Relaxed point defects in La2Hf2O7 (P21)

Each is one defect in a periodic cell, named by the atoms that it adds and removes. Nearby atoms may have rearranged, and its site needn't be the most stable one. Unless it was free, the lattice is the bulk crystal's, which may come from another functional.

N in place of one O atom (Hf16La16NO55, charge -1), loosely relaxed in r2SCAN:
88
Lattice="8.038 -5.7264 -0.0097 8.038 5.7264 -0.0097 -1.9946 0 13.6213" pbc="T T T"
O 8.384 -5.441 0.206
O 3.689 0.295 0.237
O 8.374 0.294 0.22
O 11.73 0.303 0.233
O 10.045 -1.81 1.113
O 10.052 3.907 1.112
La 6.02 -4.179 1.299
La 6.012 1.552 1.327
O 6.028 -0.892 1.424
O 14.067 -0.898 1.42
Hf 4.007 -1.322 1.542
Hf 8.048 -1.324 1.526
Hf 12.045 -1.327 1.534
Hf 8.052 4.405 1.522
La 2.034 1.49 1.638
La 10.058 1.484 1.615
O 4.214 2.593 2.423
O 4.233 -3.125 2.476
O 7.812 -3.105 2.472
O 7.84 2.618 2.463
O 0.506 -0.069 2.991
O 3.508 -0.099 3.016
O 8.552 -0.083 2.995
O 11.546 -0.116 3.03
O 6.043 1.077 4.025
O 6.027 -4.678 4.062
O 10.041 -3.633 4.077
O 10.06 2.071 4.081
Hf 8.021 -4.203 4.298
Hf 8.027 1.531 4.3
Hf 12.082 1.533 4.324
Hf 4.05 1.516 4.38
La 10.089 -1.41 5.391
O 4.201 3.207 5.421
La 2.115 -1.342 5.471
O 4.211 -2.652 5.56
O 7.894 -2.67 5.61
O 7.881 3.057 5.618
O 0.164 0.259 5.838
O 8.206 0.265 5.83
La 6.035 4.651 5.834
La 5.989 -1.021 5.87
O 11.904 0.281 5.916
N 3.892 0.267 5.964
O 10.145 -2.435 7.596
O 10.163 3.278 7.634
La 8.042 -3.88 7.729
La 8.051 1.841 7.734
O 5.906 -2.57 7.805
O 5.913 3.16 7.767
O 14.192 0.235 7.917
La 3.971 1.51 7.931
La 12.013 1.593 7.896
O 6.206 0.242 7.982
O 1.8 0.467 8.312
O 9.895 0.474 8.262
Hf 10.041 -1.241 9.229
Hf 6.06 -1.271 9.309
Hf 1.991 -1.241 9.267
Hf 6.047 4.448 9.281
O 8.058 -1.731 9.539
O 4.029 -0.794 9.497
O 12.068 -0.82 9.487
O 8.049 3.989 9.536
O 2.464 2.834 10.602
O 10.515 2.84 10.607
O 5.597 -2.863 10.663
O 5.613 2.859 10.652
O 6.272 -0.204 11.135
O 6.269 5.532 11.106
O 1.816 -0.252 11.179
O 9.858 -0.243 11.152
La 12.059 -1.368 11.946
La 4.02 -1.36 11.975
Hf 10.079 1.56 12.047
Hf 6.033 -4.167 12.082
Hf 2.04 1.563 12.053
Hf 6.033 1.565 12.086
O 8.056 -3.759 12.223
O 8.06 1.969 12.233
La 8.074 -1.322 12.254
La 8.048 4.409 12.252
O 12.073 1.053 12.441
O 4.033 1.066 12.452
O 2.403 -2.583 13.401
O 5.66 -2.583 13.416
O 10.42 -2.56 13.364
O 5.671 3.157 13.405

N in place of one O atom (Hf16La16NO55, charge +1), loosely relaxed in r2SCAN:
88
Lattice="8.038 -5.7264 -0.0097 8.038 5.7264 -0.0097 -1.9946 0 13.6213" pbc="T T T"
O 0.402 0.219 0.101
O 8.377 0.296 0.199
O 11.667 0.274 0.192
O 3.702 0.342 0.301
O 10.039 3.912 1.145
O 10.039 -1.769 1.167
O 14.034 -1.019 1.212
La 6.006 1.556 1.286
Hf 3.991 -1.378 1.431
Hf 8.032 4.36 1.43
La 6.078 -4.332 1.516
Hf 8.019 -1.28 1.549
Hf 12.032 -1.334 1.544
O 5.985 -0.867 1.455
La 1.952 1.528 1.514
La 10.073 1.452 1.651
O 4.258 -3.07 2.463
O 7.889 -3.026 2.547
O 4.168 2.568 2.462
O 7.826 2.641 2.453
O 0.035 0.069 2.761
O 11.795 0.038 2.943
O 8.516 -0.003 2.964
O 3.034 0.047 3.299
N 2.181 1.1 4
O 6.037 1.082 3.99
O 10.067 1.974 4.121
O 6.054 -4.501 4.16
Hf 8.062 -4.212 4.296
Hf 8.029 1.629 4.286
Hf 4.156 1.696 4.427
Hf 12.088 1.715 4.381
O 4.204 -2.271 5.283
O 4.069 3.426 5.286
O 8.173 -2.649 5.597
O 7.89 3.136 5.619
La 2.136 -1.084 5.692
O 8.131 0.349 5.831
La 6.093 -1.015 5.863
La 10.107 -1.046 5.851
O 0.059 0.266 5.868
La 6.018 4.759 5.866
O 11.999 0.526 6.029
O 4.114 0.488 6.073
La 8.097 -3.919 7.725
O 5.939 -2.59 7.728
O 10.242 -2.556 7.718
La 8.047 1.869 7.716
O 5.859 3.147 7.734
O 10.229 3.158 7.695
O 6.254 0.216 8.043
O 9.89 0.243 8.04
O 14.22 0.234 7.992
O 1.898 0.263 8.052
La 12.066 1.516 8.246
La 4.056 1.484 8.256
Hf 2.01 -1.314 9.269
Hf 6.097 -1.349 9.298
Hf 10.038 -1.315 9.295
Hf 6.043 4.408 9.282
O 8.068 -1.836 9.546
O 4.047 -0.798 9.504
O 12.063 -0.761 9.503
O 8.051 3.951 9.505
O 5.51 -2.976 10.564
O 2.545 2.757 10.572
O 5.544 2.76 10.558
O 10.557 2.758 10.579
O 6.256 -0.287 11.135
O 9.855 -0.245 11.135
O 6.229 5.487 11.091
O 1.812 -0.276 11.154
La 4.046 -1.395 11.959
La 12.056 -1.372 11.993
Hf 2.031 1.541 12.048
Hf 6.031 1.516 12.042
Hf 6.014 -4.19 12.068
Hf 10.072 1.525 12.078
O 8.047 -3.776 12.187
O 8.049 1.952 12.16
La 8.018 4.381 12.221
La 8.056 -1.322 12.333
O 4.025 1.028 12.446
O 12.056 1.082 12.517
O 10.353 -2.583 13.344
O 5.695 3.127 13.326
O 5.736 -2.576 13.4
O 2.285 -2.475 13.385

N in place of one O atom (Hf16La16NO55, charge +3, atomic moments summing to 1.5 μB), loosely relaxed in r2SCAN:
88
Lattice="8.038 -5.7264 -0.0097 8.038 5.7264 -0.0097 -1.9946 0 13.6213" pbc="T T T"
O 3.671 0.282 0.214
O 8.387 0.273 0.184
O 11.671 0.282 0.193
O 8.382 -5.432 0.252
O 10.043 -1.819 1.159
La 6.033 1.54 1.219
O 10.039 3.928 1.194
La 6.018 -4.189 1.336
O 6.021 -0.904 1.355
O 14.051 -0.9 1.369
Hf 8.042 -1.337 1.545
Hf 12.034 -1.293 1.534
Hf 4.001 -1.3 1.591
La 1.986 1.48 1.628
La 10.04 1.49 1.638
Hf 8.024 4.406 1.561
O 4.22 -3.116 2.445
O 4.245 2.603 2.444
O 7.823 -3.115 2.506
O 7.749 2.618 2.491
O 8.475 -0.046 2.971
O 11.606 -0.018 2.98
O 0.478 -0.118 3.091
O 3.521 -0.055 3.068
O 6.036 -4.612 4.141
O 10.046 -3.654 4.14
O 10.009 2.042 4.105
Hf 4.038 1.723 4.249
O 5.947 1 4.257
Hf 7.946 1.483 4.285
Hf 12.093 1.607 4.333
Hf 8.039 -4.178 4.352
La 1.894 -1.493 5.211
O 4.149 -2.375 5.303
O 4.224 3.331 5.342
O 7.864 3.061 5.585
O 7.877 -2.635 5.694
La 10.115 -1.341 5.678
O 8.178 0.243 5.831
La 6.047 -1.062 5.873
O 0.181 0.29 5.921
La 6.04 4.73 5.864
O 11.939 0.398 5.959
N 3.613 0.5 6.215
O 2.745 0.301 7.117
O 10.179 3.214 7.621
La 7.93 -3.796 7.746
O 10.193 -2.634 7.742
La 8.047 1.805 7.691
O 5.864 -2.583 7.783
O 5.923 3.174 7.821
O 6.131 0.262 8.013
O 14.209 0.29 7.995
O 9.879 0.268 8.086
La 11.994 1.454 8.075
La 4.219 1.831 8.717
Hf 6.022 -1.291 9.321
Hf 9.997 -1.294 9.275
Hf 6.124 4.515 9.319
Hf 2.094 -1.534 9.366
O 8.115 4.091 9.448
O 8.018 -1.805 9.486
O 12.072 -0.877 9.45
O 3.982 -0.706 9.525
O 2.566 2.701 10.521
O 10.573 2.669 10.483
O 5.58 2.777 10.561
O 5.523 -2.875 10.657
O 1.825 -0.272 11.103
O 9.85 -0.301 11.145
O 6.274 -0.214 11.113
O 6.237 5.475 11.168
La 12.068 -1.382 11.985
Hf 2.016 1.528 12.047
Hf 6.008 -4.173 12.083
La 4.052 -1.339 12.085
Hf 10.061 1.5 12.1
Hf 6.081 1.553 12.084
O 8.041 -3.79 12.172
O 8.072 2.006 12.156
La 8.034 -1.348 12.318
La 0.034 -1.282 12.383
O 4.043 1.074 12.434
O 12.056 1.039 12.468
O 2.338 -2.559 13.34
O 10.388 -2.58 13.344
O 5.699 -2.596 13.421
O 5.715 3.149 13.396

N in place of one O atom (Hf16La16NO55, atomic moments summing to 0.7 μB), relaxed in r2SCAN:
88
Lattice="8.038 -5.7264 -0.0097 8.038 5.7264 -0.0097 -1.9946 0 13.6213" pbc="T T T"
O 0.385 0.284 0.188
O 3.636 0.275 0.187
O 8.434 0.27 0.172
O 11.684 0.283 0.19
O 10.051 -1.814 1.171
O 10.047 3.931 1.159
La 6.008 -4.195 1.343
O 6.028 -0.913 1.321
O 14.06 -0.897 1.314
La 6.022 1.521 1.36
Hf 4.007 -1.306 1.544
Hf 8.048 -1.305 1.527
Hf 8.044 4.424 1.513
Hf 12.043 -1.299 1.559
La 2.028 1.497 1.641
La 10.06 1.493 1.628
O 4.226 -3.102 2.439
O 7.789 -3.059 2.499
O 4.259 2.633 2.466
O 7.797 2.671 2.48
O 8.459 0.015 2.928
O 0.394 -0.009 2.961
O 3.637 -0.006 2.979
O 11.617 -0.004 2.977
O 5.968 -4.626 4.057
O 6.071 1.091 4.052
O 10.046 2.024 4.09
N 2.022 1.718 4.193
Hf 7.95 -4.154 4.315
Hf 8.04 1.625 4.305
Hf 4.118 1.631 4.38
Hf 12.059 1.674 4.357
O 4.181 -2.329 5.306
O 4.111 3.364 5.314
O 7.983 -2.617 5.639
La 2.078 -1.116 5.711
O 7.906 3.129 5.659
La 10.106 -1.153 5.799
O 8.172 0.326 5.827
La 6.053 -1.009 5.862
O 0.004 0.284 5.868
La 5.996 4.721 5.871
O 4.054 0.43 6.044
O 11.961 0.473 6.009
La 8.051 -3.93 7.735
O 10.216 -2.579 7.706
La 8.053 1.837 7.728
O 10.22 3.162 7.658
O 5.895 -2.607 7.757
O 5.854 3.124 7.765
O 1.87 0.235 8.016
O 6.233 0.211 8.022
O 14.203 0.219 8.011
O 9.892 0.231 8.051
La 4.03 1.468 8.21
La 12.044 1.493 8.217
Hf 2.003 -1.323 9.264
Hf 6.075 -1.346 9.304
Hf 10.035 -1.33 9.296
Hf 6.05 4.388 9.308
O 8.057 -1.832 9.527
O 4.037 -0.783 9.492
O 12.063 -0.771 9.514
O 8.053 3.926 9.478
O 10.571 2.733 10.519
O 5.521 -2.961 10.582
O 2.552 2.742 10.56
O 5.53 2.77 10.588
O 1.817 -0.268 11.115
O 6.26 -0.259 11.125
O 9.843 -0.274 11.133
O 6.265 5.468 11.127
La 4.031 -1.384 11.991
La 12.063 -1.384 12
Hf 10.07 1.539 12.041
Hf 6.036 -4.191 12.066
O 8.056 -3.763 12.139
Hf 2.037 1.536 12.06
Hf 6.037 1.533 12.068
O 8.056 1.973 12.144
La 8.056 -1.322 12.332
La 8.063 4.412 12.314
O 4.036 1.039 12.477
O 12.068 1.048 12.46
O 2.341 -2.566 13.344
O 5.727 -2.578 13.372
O 10.377 -2.577 13.353
O 5.719 3.147 13.376

N in place of one O atom (Hf16La16NO55, charge +2, atomic moments summing to 0.7 μB), loosely relaxed in r2SCAN:
88
Lattice="8.038 -5.7264 -0.0097 8.038 5.7264 -0.0097 -1.9946 0 13.6213" pbc="T T T"
O 0.398 0.266 0.161
O 3.681 0.287 0.209
O 8.415 0.311 0.203
O 11.72 0.278 0.217
O 10.07 3.915 1.13
O 10.064 -1.792 1.182
La 6.096 1.595 1.228
La 6.028 -4.192 1.291
O 6.038 -0.857 1.352
O 14.098 -0.907 1.366
Hf 4.042 -1.346 1.498
La 2.033 1.515 1.499
Hf 8.092 4.459 1.535
Hf 8.051 -1.272 1.55
Hf 12.075 -1.313 1.565
La 10.088 1.482 1.635
O 4.268 2.569 2.433
O 4.259 -3.11 2.481
O 7.776 -3.032 2.502
O 7.86 2.699 2.492
O 0.492 0.1 2.931
O 3.521 -0.167 3.04
O 8.513 0.017 2.982
O 11.68 -0.026 3.003
O 6.081 1.104 3.981
N 10.149 -3.586 4.116
O 6.038 -4.623 4.168
Hf 4.142 1.317 4.172
O 10.063 1.981 4.207
Hf 7.954 -4.064 4.298
Hf 8.033 1.649 4.286
Hf 12.092 1.621 4.362
O 11.008 -2.795 4.826
O 4.189 -2.437 5.423
O 7.905 3.175 5.635
O 7.929 -2.577 5.673
La 2.084 -1.308 5.693
O 0.172 0.337 5.804
La 6.023 -1.049 5.942
La 9.928 -0.916 5.881
O 8.028 0.397 5.871
La 6.171 4.854 5.875
O 12.015 0.346 5.985
O 3.98 0.439 5.96
O 10.24 -2.508 7.694
O 5.761 3.201 7.669
O 10.204 3.155 7.678
La 8.112 -3.87 7.765
O 5.901 -2.594 7.795
La 7.979 1.873 7.783
O 14.273 0.24 7.951
O 6.174 0.239 8.054
O 1.872 0.281 8.094
O 9.857 0.282 8.054
La 12.064 1.537 8.172
La 3.978 1.461 8.281
Hf 1.99 -1.313 9.282
Hf 6.079 -1.327 9.338
Hf 10.048 -1.29 9.3
Hf 6.03 4.419 9.269
O 8.029 3.911 9.429
O 8.071 -1.809 9.51
O 4.028 -0.785 9.519
O 12.072 -0.709 9.49
O 2.563 2.748 10.53
O 5.528 -2.934 10.598
O 5.56 2.784 10.551
O 10.56 2.763 10.553
O 1.79 -0.267 11.131
O 6.282 -0.256 11.147
O 6.28 5.493 11.088
O 9.866 -0.273 11.152
Hf 6.047 -4.178 12.049
La 4.042 -1.376 11.995
La 12.085 -1.37 11.988
Hf 2.049 1.545 12.031
Hf 6.058 1.548 12.041
Hf 10.085 1.539 12.042
O 8.071 -3.748 12.206
O 8.073 1.964 12.162
La 8.042 4.404 12.291
La 8.073 -1.304 12.354
O 4.049 1.054 12.423
O 12.089 1.048 12.455
O 2.393 -2.594 13.393
O 5.728 -2.586 13.401
O 10.416 -2.579 13.352
O 5.715 3.15 13.374
